Relaxed surfaces of CoTe3 (P21/c)

Miller indices refer to the conventional cell with roughly a = 9.4 Å, b = 6.3 Å, c = 6.6 Å, beta = 91.8°. A slab's termination, or an adsorbate's site, needn't be the most stable one. Unless it was free, the lattice is the bulk crystal's, which may come from another functional.

A (100) slab (4 Co and 12 Te atoms), relaxed in RPBE:
16
Lattice="6.3444 0 0 0 6.4974 0 0 0 22.1837" pbc="T T F"
Te 0.873 3.47 7.087
Te 2.07 0.912 7.165
Te 4.119 3.128 8.681
Te 5.44 6.354 8.705
Co 0.025 4.014 9.539
Co 3.164 0.842 9.56
Te 2.342 4.96 10.2
Te 0.825 1.698 10.295
Te 5.496 4.108 11.901
Te 3.979 0.845 11.996
Co 3.157 4.964 12.636
Co 6.297 1.791 12.657
Te 2.202 2.678 13.515
Te 0.882 5.949 13.491
Te 4.251 4.893 15.031
Te 5.449 2.335 15.108

A (100) slab with H added as an adsorbate (4 Co, 1 H and 12 Te atoms), relaxed in RPBE with the first 8 atoms held:
17
Lattice="6.3444 0 0 0 6.4974 0 0 0 22.1837" pbc="T T F"
Te 0.873 3.47 5.837
Te 2.07 0.912 5.915
Te 4.119 3.128 7.431
Te 5.44 6.354 7.455
Co 3.164 0.842 8.31
Co 0.025 4.014 8.289
Te 2.342 4.96 8.95
Te 0.825 1.698 9.045
Te 4.016 0.854 10.667
Te 5.499 4.096 10.721
Co 3.193 5.057 11.374
Co 6.326 1.708 11.467
Te 2.249 2.737 12.225
Te 0.933 5.88 12.21
Te 5.233 1.644 13.897
Te 3.901 5.577 13.887
H 0.232 1.018 14.741

A (100) slab with H added as an adsorbate (4 Co, 1 H and 12 Te atoms), relaxed in RPBE with the first 8 atoms held:
17
Lattice="6.3444 0 0 0 6.4974 0 0 0 22.1837" pbc="T T F"
Te 0.873 3.47 5.837
Te 2.07 0.912 5.915
Te 4.119 3.128 7.431
Te 5.44 6.354 7.455
Co 3.164 0.842 8.31
Co 0.025 4.014 8.289
Te 2.342 4.96 8.95
Te 0.825 1.698 9.045
Te 3.974 0.901 10.718
Te 5.574 4.197 10.654
Co 3.254 4.985 11.313
Co 6.223 1.902 11.463
H 1.916 5.632 11.606
Te 2.213 2.745 12.165
Te 0.363 6.356 12.98
Te 4.159 5.199 13.686
Te 5.515 2.562 13.925

A (100) slab with S added as an adsorbate (4 Co, 1 S and 12 Te atoms), relaxed in RPBE with the first 8 atoms held:
17
Lattice="6.3444 0 0 0 6.4974 0 0 0 22.1837" pbc="T T F"
Te 0.873 3.47 5.837
Te 2.07 0.912 5.915
Te 4.119 3.128 7.431
Te 5.44 6.354 7.455
Co 3.164 0.842 8.31
Co 0.025 4.014 8.289
Te 2.342 4.96 8.95
Te 0.825 1.698 9.045
Te 4.001 0.843 10.709
Te 5.492 4.078 10.726
Co 6.322 1.741 11.407
Co 3.17 4.991 11.374
Te 0.898 5.948 12.182
Te 2.269 2.686 12.266
Te 5.403 1.81 13.898
Te 3.694 5.374 13.946
S 5.667 4.123 14.715

A (100) slab with S added as an adsorbate (4 Co, 1 S and 12 Te atoms), relaxed in RPBE with the first 8 atoms held:
17
Lattice="6.3444 0 0 0 6.4974 0 0 0 22.1837" pbc="T T F"
Te 0.873 3.47 5.837
Te 2.07 0.912 5.915
Te 4.119 3.128 7.431
Te 5.44 6.354 7.455
Co 3.164 0.842 8.31
Co 0.025 4.014 8.289
Te 2.342 4.96 8.95
Te 0.825 1.698 9.045
Te 3.994 0.853 10.731
Te 5.504 4.113 10.687
Co 6.325 1.785 11.42
Co 3.172 4.978 11.409
Te 0.916 5.953 12.221
Te 2.25 2.667 12.288
Te 5.376 2.244 13.818
Te 4.186 4.962 13.893
S 2.392 4.438 15.238

A (100) slab (4 Co and 12 Te atoms), relaxed in RPBE with the first 8 atoms held:
16
Lattice="6.3444 0 0 0 6.4974 0 0 0 22.1837" pbc="T T F"
Te 0.873 3.47 5.837
Te 2.07 0.912 5.915
Te 4.119 3.128 7.431
Te 5.44 6.354 7.455
Co 3.164 0.842 8.31
Co 0.025 4.014 8.289
Te 2.342 4.96 8.95
Te 0.825 1.698 9.045
Te 4.007 0.85 10.669
Te 5.521 4.092 10.734
Co 6.325 1.698 11.424
Co 3.181 5.038 11.368
Te 2.264 2.707 12.228
Te 0.941 5.9 12.27
Te 5.232 1.624 13.814
Te 4.016 5.572 13.841
